Relaxed structures: I-4 ZnAl2Te4(001) on Pm-3m BaSnO3(110)

2 cells of ZnAl2Te4(001) on 3 of BaSnO3(110), with [100] along [1-10]; the film is strained by +3.0% and −2.9% in the plane and +0.2% along its normal. The learned potential PET-MAD placed the film on the substrate, for up to three pairs of terminations. DFT then relaxed up to 6 Å on each side of the interface, with the rest of the substrate held and the rest of the film rigid, and the same atoms of each slab alone.

The interface (16 Al, 21 Ba, 63 O, 21 Sn, 32 Te and 8 Zn atoms), relaxed in r2SCAN+rVV10:
161
Lattice="0 5.8312 0 -12.3698 0 0 0 0 56" pbc="T T F"
O -10.307 4.471 6.535
O -6.184 4.471 6.535
O -2.061 4.471 6.535
Ba -8.245 5.684 7.543
Ba -4.122 5.684 7.543
Ba 0.001 5.684 7.543
O -8.245 2.621 7.687
O -4.122 2.621 7.687
O 0.001 2.621 7.687
Sn -10.307 2.974 7.784
Sn -6.183 2.974 7.784
Sn -2.06 2.974 7.784
O -10.308 1.304 8.983
O -6.185 1.304 8.983
O -2.061 1.304 8.983
O -10.312 4.23 9.355
O -6.188 4.23 9.355
O -2.065 4.23 9.355
O -8.247 0.017 10.614
O -4.124 0.017 10.614
O -0.001 0.017 10.614
Sn -10.309 5.826 10.618
Sn -6.185 5.826 10.618
Sn -2.062 5.826 10.618
Ba -8.249 2.889 10.665
Ba -4.126 2.889 10.665
Ba -0.003 2.889 10.665
O -10.308 1.458 12.087
O -6.185 1.458 12.087
O -2.062 1.458 12.087
O -10.308 4.373 12.087
O -6.185 4.373 12.087
O -2.062 4.373 12.087
Ba -8.246 0 13.545
Ba -4.123 0 13.545
Ba 0 0 13.545
Sn -10.308 2.916 13.545
O -8.246 2.916 13.545
Sn -6.185 2.916 13.545
O -4.123 2.916 13.545
Sn -2.062 2.916 13.545
O 0 2.916 13.545
O -10.308 1.458 15.003
O -6.185 1.458 15.003
O -2.062 1.458 15.003
O -10.308 4.373 15.003
O -6.185 4.373 15.003
O -2.062 4.373 15.003
Sn -10.308 0 16.461
O -8.246 0 16.461
Sn -6.185 0 16.461
O -4.123 0 16.461
Sn -2.062 0 16.461
O 0 0 16.461
Ba -8.246 2.916 16.461
Ba -4.123 2.916 16.461
Ba 0 2.916 16.461
O -10.308 1.458 17.918
O -6.185 1.458 17.918
O -2.062 1.458 17.918
O -10.308 4.373 17.918
O -6.185 4.373 17.918
O -2.062 4.373 17.918
Ba -8.246 0 19.376
Ba -4.123 0 19.376
Ba 0 0 19.376
Sn -10.308 2.916 19.376
O -8.246 2.916 19.376
Sn -6.185 2.916 19.376
O -4.123 2.916 19.376
Sn -2.062 2.916 19.376
O 0 2.916 19.376
O -10.308 1.458 20.834
O -6.185 1.458 20.834
O -2.062 1.458 20.834
O -10.308 4.373 20.834
O -6.185 4.373 20.834
O -2.062 4.373 20.834
Ba -4.12 2.889 22.145
O -8.263 0.013 22.284
Sn -2.035 0.01 22.296
O -12.358 0.089 22.29
Ba -12.329 2.913 22.291
Ba -8.302 2.905 22.279
Sn -10.309 5.821 22.326
Sn -6.208 5.821 22.274
O -4.114 5.774 22.334
O -10.354 4.215 23.59
O -6.194 1.437 23.678
O -1.858 4.496 23.833
O -2.106 1.398 23.871
O -6.296 4.528 23.898
O -10.287 1.357 24.003
O -4.142 3.089 24.662
Sn -6.153 2.867 25.034
Sn -2.103 2.995 25.112
O -8.158 2.867 25.208
Ba -4.123 5.812 25.156
O -0.079 2.787 25.295
Sn -10.285 3.023 25.289
Ba -12.286 0.016 25.396
Ba -8.238 0.005 25.398
O -10.236 4.681 26.295
O -5.462 1.87 26.621
O -2.888 3.8 26.773
Al -4.244 2.867 27.471
Te -9.508 1.57 28.24
Te -6.105 4.522 28.377
Te -12.367 4.298 28.576
Te -2.741 1.158 28.677
Zn -7.847 2.924 29.77
Al -10.872 0.04 29.921
Al -4.597 0.007 30.107
Zn -1.457 3.01 30.214
Te -6.18 1.608 31.463
Te -9.301 4.364 31.47
Te -12.203 1.539 31.688
Te -3.25 4.253 31.723
Al -7.714 0.013 32.952
Al -1.529 0.013 32.952
Te -9.316 1.563 34.353
Te -3.131 1.563 34.353
Te -12.298 4.29 34.352
Te -6.113 4.29 34.352
Zn -10.806 0.01 35.914
Zn -4.621 0.01 35.914
Al -7.717 2.929 35.928
Al -1.532 2.929 35.928
Te -6.251 1.391 37.493
Te -0.066 1.391 37.493
Te -9.176 4.466 37.498
Te -2.991 4.466 37.498
Al -10.807 2.928 38.882
Al -4.622 2.928 38.882
Te -9.205 1.374 40.282
Te -3.021 1.374 40.282
Te -6.223 4.479 40.283
Te -0.038 4.479 40.283
Zn -7.713 2.926 41.845
Zn -1.528 2.926 41.845
Al -10.81 0.013 41.858
Al -4.625 0.013 41.858
Te -12.268 1.551 43.429
Te -6.083 1.551 43.429
Te -9.343 4.306 43.424
Te -3.159 4.306 43.424
Al -7.714 0.013 44.813
Al -1.529 0.013 44.813
Te -3.174 1.509 46.166
Te -9.319 1.69 46.21
Te -12.294 4.162 46.204
Te -6.067 4.352 46.171
Zn -10.805 0.009 47.701
Al -7.468 2.915 47.841
Al -1.777 2.942 47.842
Zn -4.616 0.014 47.964
Al -10.806 2.927 48.237
Te -0.127 1.342 49.293
Te -9.117 4.505 49.297
Te -6.226 1.431 49.445
Te -3.014 4.422 49.452

The strained slab of I-4 ZnAl2Te4(001) alone (16 Al, 32 Te and 8 Zn atoms), relaxed in r2SCAN+rVV10:
56
Lattice="0 5.8312 0 -12.3698 0 0 0 0 34.56" pbc="T T F"
Te -9.218 1.347 6.703
Te -0.01 4.476 6.706
Te -2.949 1.29 6.891
Te -6.28 4.536 6.893
Al -4.614 2.913 7.919
Al -10.799 5.828 8.222
Zn -8.031 2.886 8.313
Zn -1.2 2.937 8.315
Al -4.614 5.828 8.471
Te -12.221 1.478 10.01
Te -6.039 1.625 9.984
Te -3.191 4.199 9.986
Te -9.376 4.346 10.011
Al -7.705 5.827 11.347
Al -1.52 5.827 11.347
Te -9.306 1.546 12.748
Te -3.121 1.546 12.748
Te -12.289 4.272 12.748
Te -6.104 4.272 12.748
Al -7.708 2.911 14.324
Al -1.523 2.911 14.324
Zn -10.796 5.824 14.31
Zn -4.611 5.824 14.31
Te -6.241 1.374 15.889
Te -0.057 1.374 15.889
Te -9.166 4.449 15.894
Te -2.981 4.449 15.894
Al -10.797 2.911 17.278
Al -4.612 2.911 17.278
Te -9.196 1.357 18.678
Te -3.011 1.357 18.678
Te -6.214 4.461 18.679
Te -0.029 4.461 18.679
Zn -7.704 2.909 20.24
Zn -1.519 2.909 20.24
Al -10.8 5.827 20.254
Al -4.616 5.827 20.254
Te -12.259 1.534 21.824
Te -6.074 1.534 21.824
Te -9.334 4.289 21.819
Te -3.149 4.289 21.819
Al -7.705 5.827 23.208
Al -1.52 5.827 23.208
Te -3.165 1.491 24.561
Te -9.309 1.673 24.605
Te -12.284 4.144 24.6
Te -6.058 4.335 24.567
Zn -10.796 5.823 26.096
Al -7.459 2.897 26.237
Al -1.768 2.925 26.238
Zn -4.607 5.828 26.359
Al -10.797 2.91 26.632
Te -0.118 1.325 27.689
Te -9.108 4.488 27.693
Te -6.217 1.413 27.84
Te -3.004 4.405 27.848
